Relaxed structures from a DFT study of the aqueous equilibrium [SnF2(H2O)] + F⁻ ⇌ [SnF3]⁻ + H2O

They can include metastable forms and fragments. Learned potentials proposed many of the starting structures.

A dissolved species (3 F and 1 Sn atoms, charge -1, singlet), relaxed in B3LYP-D4 in a continuum of water:
4
pbc="F F F"
Sn -0.236 -0.371 0.792
F -0.272 1.661 0.351
F -1.128 -0.773 -1.042
F 1.637 -0.517 -0.1

A dissolved species with 12 outer waters (3 F, 24 H, 12 O and 1 Sn atoms, charge -1, singlet), relaxed in B3LYP-D4 in a continuum of water:
40
pbc="F F F"
Sn 0.204 -1.951 2.781
F -0.181 -0.047 1.971
F -1.613 -2.591 1.927
F 1.172 -2.445 0.98
O 3.846 -2.015 -2.45
H 2.937 -1.906 -2.834
H 3.97 -2.972 -2.366
O 1.262 0.805 -1.638
H 0.361 0.672 -1.249
H 1.869 0.287 -1.051
O -2.428 2.935 -0.358
H -2.04 3.533 -1.015
H -2.147 3.301 0.519
O 0.043 -3.13 -1.418
H -0.865 -2.78 -1.254
H 0.507 -2.939 -0.576
O 2.982 -0.728 -0.124
H 3.375 -1.231 -0.873
H 2.369 -1.361 0.307
O 0.794 2.493 2.137
H 1.124 2.725 1.236
H 0.514 1.555 2.079
O -2.374 -2.009 -0.635
H -2.067 -1.073 -0.665
H -2.199 -2.269 0.294
O -1.621 3.745 2.124
H -0.719 3.331 2.178
H -1.47 4.697 2.228
O -1.195 0.483 -0.465
H -0.873 0.325 0.451
H -1.657 1.357 -0.437
O 1.66 3.222 -0.398
H 1.027 3.857 -0.765
H 1.525 2.395 -0.927
O 1.277 -1.518 -3.273
H 0.798 -2.111 -2.64
H 1.228 -0.636 -2.842
O -3.873 -1.619 3.09
H -3.074 -2.01 2.673
H -4.445 -2.377 3.279

A dissolved species with 12 outer waters (3 F, 28 H, 14 O and 1 Sn atoms, charge -1, singlet), relaxed in B3LYP-D4 in a continuum of water:
46
pbc="F F F"
Sn -1.762 -0.41 1.15
F -2.742 0.393 -0.524
F 0.132 0.295 0.514
F -1.898 1.622 1.941
O 1.808 -0.168 3.848
O -1.033 -2.174 -0.761
H 1.205 0.597 3.697
H 1.291 -0.977 3.618
H -0.679 -1.734 -1.578
H -1.867 -2.624 -1.03
O -1.534 1.454 -2.625
H -2.038 1.083 -1.859
H -0.726 1.836 -2.205
O 3.956 -0.053 2.207
H 3.195 -0.093 2.848
H 4.602 -0.694 2.542
O 2.42 0.214 -2.416
H 3.229 0.137 -2.943
H 2.617 -0.209 -1.541
O -3.445 -3.345 -1.441
H -3.712 -4.03 -0.808
H -4.13 -2.662 -1.359
O 0.501 -2.54 3.252
H -0.462 -2.451 3.314
H 0.672 -2.807 2.311
O -3.001 3.551 -3.637
H -3.126 3.361 -4.578
H -2.473 2.788 -3.295
O 0.241 2.086 3.462
H -0.577 1.937 2.928
H -0.07 2.451 4.304
O -0.082 -0.92 -3.008
H 0.832 -0.587 -2.863
H -0.634 -0.105 -2.992
O 1.072 -3.23 0.668
H 0.274 -2.972 0.149
H 1.711 -2.512 0.455
O 0.756 2.195 -1.25
H 1.436 1.735 -1.784
H 0.544 1.537 -0.548
O 2.475 -0.9 0.058
H 1.622 -0.456 0.272
H 3.09 -0.615 0.779
O -1.411 3.688 0.239
H -0.695 3.386 -0.344
H -1.584 2.923 0.832
